Relaxed structures: In0.5Ga0.5As0.9375Sb0.0625/Al0.1875Ga0.8125As0.75Sb0.25 on InP(001)

Each layer is strained to the substrate's lattice, and an alloy is one quasirandom cell.

Bulk In0.5Ga0.5As0.9375Sb0.0625, strained in its (001) plane (15 As, 8 Ga, 8 In and 1 Sb atoms), relaxed in r2SCAN+rVV10:
32
Lattice="8.3226 0 0 0 8.3226 0 0 0 11.8127" pbc="T T T"
Ga 4.121 4.192 0.677
In 4.126 8.289 0.686
In 0.047 0.048 0.777
In 0.036 4.118 0.767
As 6.114 4.15 2.118
As 6.225 0.02 2.242
As 2.208 4.254 2.238
As 2.11 8.225 2.363
In 6.208 6.206 3.74
In 2.128 2.116 3.77
In 6.185 2.126 3.767
Ga 2.125 6.199 3.754
As 0.105 6.135 5.165
As 8.318 2.188 5.282
As 4.062 6.238 5.279
As 4.157 2.078 5.392
Ga 0.037 4.199 6.68
Ga 4.13 4.176 6.675
In 0.032 8.287 6.693
Ga 4.122 8.302 6.685
As 6.228 4.246 7.988
As 2.099 4.153 8.095
As 6.119 8.232 8.093
As 2.199 0.016 8.2
In 6.212 2.113 9.549
Ga 2.195 6.211 9.475
Ga 6.11 6.202 9.457
Ga 2.124 2.12 9.553
Sb 8.31 6.247 10.854
As 0.114 2.08 10.961
As 4.155 6.138 10.96
As 4.057 2.182 11.071

A superlattice of the two layers (5 Al, 41 As, 29 Ga, 14 In and 7 Sb atoms), relaxed in r2SCAN:
96
Lattice="8.3226 0 0 0 8.3226 0 0 0 34.7114" pbc="T T T"
In 0.042 4.196 0.726
In 0.019 8.287 0.683
Ga 4.113 4.277 0.769
In 4.15 8.208 0.782
As 6.146 4.203 2.135
As 2.171 4.281 2.263
As 2.054 8.208 2.34
As 6.275 8.309 2.267
In 2.1 2.106 3.742
In 6.209 2.135 3.734
Ga 2.095 6.216 3.774
In 6.231 6.21 3.796
As 0.112 6.14 5.214
As 4.156 2.078 5.338
As 8.316 2.189 5.282
As 4.051 6.247 5.274
Ga 4.124 4.168 6.645
Ga 0.039 4.189 6.689
In 0.032 8.302 6.705
Ga 4.119 8.317 6.661
As 6.218 4.239 7.967
As 2.107 4.146 8.082
As 6.108 8.24 8.076
As 2.208 0.026 8.19
Ga 2.201 6.211 9.448
Ga 6.102 6.202 9.425
Ga 2.131 2.124 9.542
In 6.21 2.113 9.532
Sb 8.307 6.252 10.814
As 0.115 2.078 10.933
As 4.158 6.135 10.933
As 4.061 2.188 11.052
In 0.026 4.122 12.534
Ga 4.129 4.193 12.466
In 4.125 8.29 12.457
In 0.057 0.045 12.558
As 6.122 4.142 13.909
As 6.222 0.029 13.999
As 2.196 4.261 13.997
As 2.124 8.226 14.141
In 2.126 2.131 15.526
Ga 2.124 6.191 15.517
In 6.215 6.222 15.49
In 6.194 2.109 15.554
As 0.102 6.199 16.92
As 4.073 6.22 17.025
As 0.013 2.116 17.061
As 4.146 2.103 17.159
Ga 0.097 8.269 18.282
Ga 0.018 4.212 18.4
Ga 4.062 8.29 18.396
Ga 4.147 4.193 18.475
As 2.053 4.188 19.804
As 6.274 4.211 19.813
As 2.04 8.295 19.783
Sb 6.278 8.283 19.796
Al 1.979 2.08 21.092
Al 6.373 2.188 21.212
Ga 2.065 6.239 21.19
Ga 6.258 6.16 21.325
As 0.063 2.094 22.619
Sb 4.13 2.087 22.589
As 0.051 6.225 22.635
As 4.11 6.222 22.616
Ga 0.113 4.164 24.011
Ga 4.063 8.228 24.045
Ga 0.094 8.314 23.992
Ga 4.045 4.242 24.067
As 2.066 4.168 25.494
Sb 6.253 4.177 25.486
As 2.068 8.307 25.481
Sb 6.25 8.303 25.483
Al 2.077 2.086 26.848
Ga 2.064 6.228 26.861
Ga 6.241 2.076 27.021
Ga 6.259 6.242 27.051
As 0.049 2.083 28.299
As 4.108 2.089 28.287
As 0.054 6.235 28.309
As 4.11 6.23 28.296
Ga 4.048 0 29.63
Ga 0.103 8.306 29.647
Ga 0.031 4.173 29.674
Ga 4.128 4.157 29.685
As 6.253 4.163 31.024
As 2.069 4.162 31.069
As 2.082 8.308 31.101
Sb 6.229 8.32 31.076
Al 2.004 2.091 32.415
Al 6.329 2.207 32.51
Ga 6.225 6.129 32.51
Ga 2.093 6.213 32.466
As 0.01 6.218 33.8
As 0.037 2.102 33.861
As 4.147 6.14 33.891
Sb 4.13 2.175 33.954
